Relaxed surfaces of PdAu7 (I4/mmm)

Miller indices refer to the conventional cell with roughly a = 4.1 Å, c = 16.4 Å. A slab's termination, or an adsorbate's site, needn't be the most stable one. Unless it was free, the lattice is the bulk crystal's, which may come from another functional.

A (114) slab (35 Au and 5 Pd atoms), relaxed in r2SCAN:
40
Lattice="5.835 0 0 2.9175 9.9587 0 0 0 23.7778" pbc="T T F"
Au 1.457 2.437 7.121
Au 4.378 2.437 7.121
Au 5.835 4.933 7.132
Au 2.917 4.951 7.115
Au 4.376 7.443 7.144
Au 7.294 7.443 7.144
Au 5.835 9.901 7.148
Pd 2.917 9.927 7.237
Au 1.462 0.744 9.52
Au 4.373 0.744 9.52
Au 2.917 3.266 9.54
Au 5.835 3.251 9.534
Au 4.375 5.769 9.546
Au 7.295 5.769 9.546
Au 2.917 8.222 9.526
Pd 5.835 8.23 9.513
Au 2.917 1.556 11.88
Au 5.835 1.565 11.898
Au 1.455 4.084 11.914
Au 4.38 4.084 11.914
Pd 2.917 6.54 11.889
Au 5.835 6.54 11.889
Au 4.38 8.996 11.864
Au 7.29 8.996 11.864
Au 4.375 7.311 14.232
Au 7.295 7.311 14.232
Au 2.917 9.813 14.237
Au 5.835 9.829 14.244
Au 1.456 2.378 14.258
Au 4.379 2.378 14.258
Pd 5.835 4.849 14.265
Au 2.917 4.858 14.252
Pd 2.917 3.153 16.541
Au 5.835 3.179 16.629
Au 4.376 5.636 16.633
Au 7.294 5.636 16.633
Au 5.835 8.147 16.646
Au 1.46 0.684 16.657
Au 4.375 0.684 16.657
Au 2.917 8.129 16.663

A (116) slab (84 Au and 12 Pd atoms), relaxed in r2SCAN:
96
Lattice="5.835 0 0 0 23.8104 0 0 0 26.1501" pbc="T T F"
Au 0 3.082 7.318
Au 2.917 3.087 7.335
Au 1.452 5.468 7.694
Au 4.383 5.468 7.694
Au 1.467 17.34 7.859
Au 4.368 17.34 7.859
Au 2.917 19.714 8.113
Au 2.917 7.784 8.161
Pd 0 19.699 8.233
Pd 0 7.78 8.285
Au 1.452 22.061 8.487
Au 4.383 22.061 8.487
Au 1.456 10.153 8.555
Au 4.379 10.153 8.555
Au 0 0.64 8.875
Au 2.917 0.644 8.852
Au 0 12.538 9.025
Au 2.917 12.55 8.993
Au 1.464 14.936 9.482
Au 4.371 14.936 9.482
Au 1.451 3.033 9.719
Au 4.384 3.033 9.719
Au 0 5.481 10.184
Pd 2.917 5.492 10.177
Au 0 17.304 10.219
Pd 2.917 17.322 10.21
Au 1.466 7.909 10.648
Au 4.369 7.909 10.648
Au 1.463 19.788 10.6
Au 4.372 19.788 10.6
Au 0 22.272 11.002
Au 2.917 22.287 11.011
Au 0 10.367 11.074
Au 2.917 10.385 11.08
Au 1.458 0.889 11.558
Au 4.377 0.889 11.558
Au 1.46 12.844 11.564
Au 4.375 12.844 11.564
Pd 0 3.318 12.129
Au 2.917 3.321 12.128
Pd 0 15.202 12.102
Au 2.917 15.212 12.081
Au 1.461 5.733 12.632
Au 4.374 5.733 12.632
Au 1.461 17.619 12.618
Au 4.374 17.619 12.618
Au 2.917 20.111 13.033
Au 0 8.207 13.117
Au 2.917 8.197 13.098
Au 0 20.12 13.052
Au 1.456 10.698 13.532
Au 4.379 10.698 13.532
Au 1.457 22.584 13.519
Au 4.378 22.584 13.519
Au 0 1.186 14.022
Pd 2.917 1.188 14.021
Pd 2.917 13.115 14.048
Au 0 13.105 14.069
Au 1.459 3.617 14.592
Au 4.376 3.617 14.592
Au 1.458 15.473 14.586
Au 4.377 15.473 14.586
Au 0 6.03 15.139
Au 2.917 6.045 15.148
Au 0 17.932 15.07
Au 2.917 17.95 15.076
Au 1.451 20.409 15.502
Au 4.384 20.409 15.502
Au 1.455 8.529 15.55
Au 4.38 8.529 15.55
Pd 0 10.995 15.94
Au 2.917 11.013 15.931
Pd 0 22.825 15.973
Au 2.917 22.836 15.967
Au 1.467 1.474 16.431
Au 4.368 1.474 16.431
Au 1.454 13.381 16.668
Au 4.381 13.381 16.668
Au 2.917 15.779 17.125
Au 0 15.767 17.157
Au 0 3.863 17.298
Au 2.917 3.867 17.275
Au 1.462 18.164 17.595
Au 4.373 18.164 17.595
Au 1.465 6.256 17.663
Au 4.37 6.256 17.663
Pd 2.917 8.618 17.917
Pd 2.917 20.537 17.865
Au 0 8.603 18.037
Au 0 20.533 17.989
Au 1.45 10.977 18.291
Au 4.385 10.977 18.291
Au 1.465 22.849 18.456
Au 4.37 22.849 18.456
Au 0 1.42 18.815
Au 2.917 1.425 18.832

A (001) slab (14 Au and 2 Pd atoms), relaxed in r2SCAN with the first 8 atoms held:
16
Lattice="4.1259 0 0 0 4.1259 0 0 0 28.3708" pbc="T T F"
Au 2.063 0 11.105
Au 0 2.063 11.105
Au 0 0 13.155
Au 2.063 2.063 13.161
Au 2.063 0 15.21
Au 0 2.063 15.21
Au 0 0 17.193
Pd 2.063 2.063 17.193
Au 2.063 0 7.164
Au 0 2.063 7.164
Pd 0 0 9.121
Au 2.063 2.063 9.124
Au 2.063 0 19.179
Au 0 2.063 19.179
Au 0 0 21.215
Au 2.063 2.063 21.197

A (112) slab (28 Au and 4 Pd atoms), relaxed in r2SCAN with the first 12 atoms held:
32
Lattice="5.835 0 0 0 8.5814 0 0 0 24.557" pbc="T T F"
Au 0 1.808 10.557
Au 2.917 1.814 10.559
Au 1.459 7.966 11.232
Au 4.376 7.966 11.232
Au 0 5.606 11.93
Pd 2.917 5.606 11.93
Au 1.459 3.245 12.627
Au 4.376 3.245 12.627
Au 0 0.822 13.302
Au 2.917 0.817 13.301
Au 1.459 6.974 13.976
Au 4.376 6.974 13.976
Au 1.443 5.071 7.282
Au 4.392 5.071 7.282
Au 0 2.697 7.771
Au 2.917 2.699 7.756
Au 1.445 0.381 8.406
Au 4.39 0.381 8.406
Pd 0 6.655 9.143
Au 2.917 6.673 9.089
Au 1.466 4.25 9.931
Au 4.369 4.25 9.931
Pd 0 4.594 14.627
Au 2.917 4.603 14.628
Au 1.459 2.175 15.473
Au 4.376 2.175 15.473
Au 0 8.423 16.1
Au 2.917 8.43 16.133
Au 1.464 6.128 16.749
Au 4.371 6.128 16.749
Au 0 3.814 17.244
Pd 2.917 3.815 17.202
